Relaxed crystal structures

Cu2Zn2O3 (P63/mmc), relaxed in r2SCAN:
{"group": "P6_3/mmc", "cell": {"a": 2.957, "c": 18.527}, "sites": [["Cu", "4f", "1/3", "2/3", 0.0474], ["Zn", "4f", "1/3", "2/3", 0.6804], ["O", "2c", "1/3", "2/3", 0.25], ["O", "4e", 0, 0, 0.1143]]}

Cu2Zn2O3 (R-3m), relaxed in r2SCAN:
{"group": "R-3m", "cell": {"a": 6.268, "c": 32.029}, "sites": [["Cu", "3a", 0, 0, 0], ["Cu", "9e", 0.5, 0, 0], ["Cu", "3b", 0, 0, 0.5], ["Cu", "9d", 0.5, 0, 0.5], ["Zn", "6c", 0, 0, 0.2518], ["Zn", "18h", 0.1577, -0.1577, 0.0891], ["O", "6c", 0, 0, 0.0547], ["O", "6c", 0, 0, 0.3153], ["O", "6c", 0, 0, 0.4374], ["O", "18h", -0.1775, 0.1775, 0.1102]]}

Cu2Zn2O3 (Cmc21), relaxed in r2SCAN:
{"group": "Cmc2_1", "cell": {"a": 9.7, "b": 6.333, "c": 5.49}, "sites": [["Zn", "8b", 0.1859, 0.3364, 0], ["O", "8b", 0.1909, 0.3757, 0.362], ["O", "4a", 0, 0.1967, 0.934], ["Cu", "4a", 0, 0.3404, 0.4027], ["Cu", "4a", 0, 0.0134, 0.673]]}

Cu2Zn2O3 (P2), relaxed in r2SCAN:
{"group": "P2", "cell": {"a": 4.427, "b": 4.515, "c": 47.168, "beta": 88.9}, "sites": [["O", "1a", 0, 0, 0], ["O", "1c", 0.5, 0.5, 0], ["Zn", "2e", 0.2449, 0.25, 0.0248], ["Zn", "2e", 0.745, 0.75, 0.0248], ["O", "2e", 0.4898, 0, 0.0496], ["O", "2e", -0.0101, 0.5, 0.0496], ["Zn", "2e", 0.2348, 0.75, 0.0744], ["Zn", "2e", 0.7347, 0.2499, 0.0744], ["O", "2e", -0.0203, 0, 0.0992], ["O", "2e", 0.4797, 0.5, 0.0992], ["Zn", "2e", 0.2241, 0.2504, 0.1239], ["Zn", "2e", 0.7251, 0.7496, 0.1239], ["O", "2e", 0.4694, -0.0002, 0.1486], ["O", "2e", -0.0304, 0.5002, 0.1488], ["Zn", "2e", 0.2157, 0.7505, 0.1736], ["Zn", "2e", 0.713, 0.2494, 0.1735], ["O", "2e", -0.0408, 0.0007, 0.1983], ["O", "2e", 0.4595, 0.4994, 0.1984], ["Zn", "2e", 0.196, 0.2554, 0.2232], ["Zn", "2e", 0.7125, 0.7431, 0.223], ["O", "2e", 0.4453, -0.0079, 0.2465], ["O", "2e", -0.0523, 0.4998, 0.2491], ["Zn", "2e", 0.2001, 0.7459, 0.2712], ["Cu", "2e", 0.6099, 0.2621, 0.2725], ["O", "2e", 0.4994, 0.5851, 0.2975], ["Cu", "2e", 0.2808, 0.3124, 0.3183], ["Cu", "2e", 0.7671, 0.8317, 0.3145], ["O", "2e", 0.0224, 0.0525, 0.3365], ["Cu", "2e", 0.27, 0.8053, 0.3572], ["Cu", "2e", 0.7739, 0.3063, 0.3572], ["O", "2e", 0.5261, 0.5632, 0.3775], ["Cu", "2e", 0.2713, 0.3135, 0.3979], ["Cu", "2e", 0.7721, 0.8133, 0.3979], ["O", "2e", 0.0171, 0.064, 0.4183], ["Cu", "2e", 0.263, 0.8141, 0.4388], ["Cu", "2e", 0.7628, 0.3139, 0.4388], ["O", "2e", 0.5084, 0.5637, 0.4592], ["Cu", "2e", 0.2542, 0.3138, 0.4796], ["Cu", "2e", 0.7542, 0.8138, 0.4796], ["O", "1b", 0, 0.0638, 0.5]]}

Cu2Zn2O3 (P42/nmc), relaxed in r2SCAN:
{"group": "P4_2/nmc", "origin": 1, "cell": {"a": 6.549, "c": 17.263}, "sites": [["Zn", "8f", 0.2445, 0.2445, 0], ["Zn", "4c", 0, 0, 0.1403], ["Zn", "4d", 0, 0.5, 0.3616], ["O", "8g", 0, 0.2282, 0.0678], ["O", "8g", 0, 0.2733, 0.4353], ["O", "8g", 0, 0.2515, 0.7981], ["Cu", "4d", 0, 0.5, 0.0939], ["Cu", "4c", 0, 0, 0.4113], ["Cu", "8e", 0.25, 0.25, 0.25]]}

Cu2Zn2O3 (C2), relaxed in r2SCAN:
{"group": "C2", "cell": {"a": 123.502, "b": 4.533, "c": 3.288, "beta": 92.17}, "sites": [["O", "2a", 0, 0.31, 0], ["Cu", "4c", 0.0098, 0.0597, 0.7646], ["Cu", "4c", 0.0098, 0.5598, 0.2645], ["O", "4c", 0.0196, 0.8094, 0.5291], ["Cu", "4c", 0.0294, 0.0596, 0.2938], ["Cu", "4c", 0.0294, 0.5596, 0.7935], ["O", "4c", 0.0392, 0.31, 0.0582], ["Cu", "4c", 0.0491, 0.0601, 0.8231], ["Cu", "4c", 0.049, 0.5603, 0.3228], ["O", "4c", 0.0588, 0.8093, 0.5874], ["Cu", "4c", 0.0688, 0.0583, 0.3546], ["Cu", "4c", 0.0686, 0.5589, 0.8537], ["O", "4c", 0.0784, 0.3123, 0.1202], ["Cu", "4c", 0.0884, 0.064, 0.8805], ["Cu", "4c", 0.0878, 0.5774, 0.3849], ["O", "4c", 0.0983, 0.8152, 0.6457], ["Cu", "4c", 0.1041, 0.4861, 0.9128], ["Zn", "4c", 0.1133, -0.0299, 0.5548], ["O", "4c", 0.1144, 0.2072, 0.0645], ["Zn", "4c", 0.1271, 0.4795, 0.0787], ["O", "4c", 0.1266, 0.7224, 0.5763], ["Zn", "4c", 0.1397, -0.0222, 0.5952], ["O", "4c", 0.1399, 0.2212, 0.0954], ["Zn", "4c", 0.1528, 0.478, 0.1138], ["O", "4c", 0.1526, 0.7217, 0.6136], ["Zn", "4c", 0.1657, -0.0233, 0.632], ["O", "4c", 0.1657, 0.2205, 0.132], ["Zn", "4c", 0.1787, 0.4764, 0.1503], ["O", "4c", 0.1786, 0.7202, 0.6501], ["Zn", "4c", 0.1916, -0.0242, 0.6684], ["O", "4c", 0.1916, 0.2196, 0.1684], ["Zn", "4c", 0.2046, 0.4756, 0.1866], ["O", "4c", 0.2046, 0.7194, 0.6865], ["Zn", "4c", 0.2176, -0.0247, 0.7047], ["O", "4c", 0.2176, 0.2191, 0.2047], ["Zn", "4c", 0.2306, 0.4752, 0.2228], ["O", "4c", 0.2305, 0.719, 0.7228], ["Zn", "4c", 0.2435, -0.0249, 0.7409], ["O", "4c", 0.2435, 0.2189, 0.2409]]}

Cu2Zn2O3 (Pca21), relaxed in r2SCAN:
{"group": "Pca2_1", "cell": {"a": 5.646, "b": 22.302, "c": 5.344}, "sites": [["Cu", "4a", 0.2401, -0.0004, 0.415], ["O", "4a", 0.4888, 0.0528, 0.4139], ["Cu", "4a", 0.4978, 0.1073, 0.154], ["Cu", "4a", 0.4945, 0.1096, 0.6657], ["O", "4a", 0.5115, 0.167, 0.9136], ["Cu", "4a", 0.6769, 0.1977, 0.402], ["Zn", "4a", 0.3945, 0.2493, -0.0045], ["O", "4a", 0.4258, 0.2524, 0.3644], ["Zn", "4a", 0.5944, 0.3227, 0.5032], ["O", "4a", 0.5754, 0.3206, 0.8739], ["Zn", "4a", 0.4108, 0.3928, 0.004], ["O", "4a", 0.4185, 0.3933, 0.3763], ["Zn", "4a", 0.587, 0.4647, 0.5048], ["O", "4a", 0.5835, 0.464, 0.8772]]}

Cu2Zn2O3 (Pc), relaxed in r2SCAN:
{"group": "Pc", "cell": {"a": 28.037, "b": 5.656, "c": 5.35, "beta": 84.1}, "sites": [["Zn", "2a", 0.002, 0.1432, 0], ["O", "2a", -0.0003, 0.1765, 0.3696], ["Cu", "2a", 0.0433, 0.4283, 0.3829], ["O", "2a", 0.0677, 0.2601, 0.8814], ["Cu", "2a", 0.1154, 0.2486, 0.0959], ["Cu", "2a", 0.1136, 0.2453, 0.6089], ["O", "2a", 0.1589, 0.247, 0.3325], ["Cu", "2a", 0.2009, -0.0028, 0.3114], ["Cu", "2a", 0.2009, 0.4981, 0.3118], ["O", "2a", 0.2432, 0.2517, 0.7893], ["Cu", "2a", 0.2886, 0.2516, 0.0137], ["Cu", "2a", 0.2882, 0.2519, 0.5146], ["O", "2a", 0.3334, 0.2604, 0.241], ["Cu", "2a", 0.3746, 0.0043, 0.2328], ["Cu", "2a", 0.3747, 0.5189, 0.2325], ["O", "2a", 0.4192, 0.2358, 0.7207], ["Cu", "2a", 0.4432, 0.2494, 0.3828], ["Zn", "2a", 0.4872, 0.3249, 0.7828], ["O", "2a", 0.4919, 0.3409, 0.1411], ["Zn", "2a", 0.5465, 0.1644, 0.2535], ["O", "2a", 0.5451, 0.1636, 0.6265], ["Zn", "2a", 0.6023, 0.3355, 0.724], ["O", "2a", 0.6032, 0.3362, 0.0955], ["Zn", "2a", 0.6599, 0.1647, 0.1933], ["O", "2a", 0.6593, 0.1641, 0.5659], ["Zn", "2a", 0.7163, 0.3352, 0.6625], ["O", "2a", 0.7167, 0.336, 0.0346], ["Zn", "2a", 0.7736, 0.1644, 0.1318], ["O", "2a", 0.7734, 0.1644, 0.5042], ["Zn", "2a", 0.8301, 0.3366, 0.6015], ["O", "2a", 0.8307, 0.3345, 0.9734], ["Zn", "2a", 0.8875, 0.1607, 0.0699], ["O", "2a", 0.8872, 0.168, 0.4421], ["Zn", "2a", 0.9434, 0.3449, 0.5391], ["O", "2a", 0.9451, 0.3254, 0.9086]]}

Cu2Zn2O3 (I41/amd), relaxed in r2SCAN:
{"group": "I4_1/amd", "origin": 2, "cell": {"a": 5.921, "c": 10.032}, "sites": [["Cu", "8c", 0, 0, 0], ["Zn", "8d", 0, 0, 0.5], ["O", "8e", 0, 0.25, 0.106], ["O", "4b", 0, 0.25, 0.375]]}

Cu2Zn2O3 (C2), relaxed in r2SCAN:
{"group": "C2", "cell": {"a": 10.831, "b": 4.716, "c": 3.33, "beta": 80.91}, "sites": [["O", "2a", 0, 0, 0], ["Cu", "4c", 0.0849, 0.6977, 0.2017], ["Zn", "4c", 0.1601, 0.192, 0.7825], ["O", "4c", 0.1942, 0.4094, 0.2785]]}
